Relaxed crystal structures

Y7ScO12 (C2/c), relaxed in r2SCAN0:
{"group": "C2/c", "cell": {"a": 14.778, "b": 10.478, "c": 10.471, "beta": 134.84}, "sites": [["Y", "4a", 0, 0, 0], ["Y", "4e", 0, 0.2202, 0.25], ["Y", "4e", 0, 0.7116, 0.25], ["Y", "8f", 0.2159, 0.2513, 0.7175], ["Y", "8f", 0.2461, 0.4981, 0.5303], ["Sc", "4b", 0, 0.5, 0], ["O", "8f", 0.0904, 0.3736, 0.4574], ["O", "8f", 0.1003, 0.1315, 0.7435], ["O", "8f", 0.1264, 0.3643, 0.0339], ["O", "8f", 0.1316, 0.1401, 0.2298], ["O", "8f", 0.1354, 0.4099, 0.7628], ["O", "8f", 0.1406, 0.1009, 0.51]]}

K3Sc(BO3)2 (P-3m1), relaxed in r2SCAN0:
{"group": "P-3m1", "cell": {"a": 5.343, "c": 6.668}, "sites": [["K", "1a", 0, 0, 0], ["K", "2d", "1/3", "2/3", 0.2589], ["Sc", "1b", 0, 0, 0.5], ["B", "2d", "1/3", "2/3", 0.6882], ["O", "6i", 0.1847, 0.8153, 0.6883]]}

K3Sc(BO3)2 (Pnnm), relaxed in r2SCAN0:
{"group": "Pnnm", "cell": {"a": 8.992, "b": 6.616, "c": 5.353}, "sites": [["Sc", "2a", 0, 0, 0], ["K", "2c", 0, 0.5, 0], ["K", "4g", 0.1668, 0.227, 0.5], ["B", "4g", 0.3327, 0.2692, 0], ["O", "4g", 0.1926, 0.185, 0], ["O", "8h", 0.4028, 0.3122, 0.2223]]}

Sc3AlO6 (R-3), relaxed in r2SCAN0:
{"group": "R-3", "cell": {"a": 8.642, "c": 10.052}, "sites": [["Sc", "18f", 0.0425, 0.2681, 0.2046], ["Al", "3a", 0, 0, 0], ["Al", "3b", 0, 0, 0.5], ["O", "18f", 0.027, 0.1846, 0.8845], ["O", "18f", 0.0263, 0.2021, 0.4011]]}

ScMoO4 (P2/c), relaxed in r2SCAN0:
{"group": "P2/c", "cell": {"a": 4.849, "b": 5.498, "c": 4.975, "beta": 93.21}, "sites": [["Sc", "2f", 0.5, 0.7023, 0.25], ["Mo", "2e", 0, 0.1901, 0.25], ["O", "4g", 0.2273, 0.9094, 0.4701], ["O", "4g", 0.2648, 0.3986, 0.4003]]}

ScNb2O6 (P21/c), relaxed in r2SCAN0:
{"group": "P2_1/c", "cell": {"a": 7.821, "b": 4.753, "c": 5.716, "beta": 93.48}, "sites": [["Sc", "2a", 0, 0, 0], ["Nb", "4e", 0.3278, 0.0016, 0.3391], ["O", "4e", 0.1122, 0.1868, 0.3045], ["O", "4e", 0.2409, 0.7028, 0.549], ["O", "4e", 0.4392, 0.191, 0.635]]}

ScNb2O6 (P42/mnm), relaxed in r2SCAN0:
{"group": "P4_2/mnm", "cell": {"a": 4.718, "c": 9.454}, "sites": [["Sc", "2a", 0, 0, 0], ["Nb", "4e", 0, 0, 0.3352], ["O", "4f", 0.3087, 0.3087, 0], ["O", "8j", 0.2968, 0.2968, 0.3281]]}

ScBO3 (R-3c), relaxed in r2SCAN0:
{"group": "R-3c", "cell": {"a": 4.739, "c": 15.249}, "sites": [["Sc", "6b", 0, 0, 0], ["B", "6a", 0, 0, 0.25], ["O", "18e", 0.289, 0, 0.25]]}
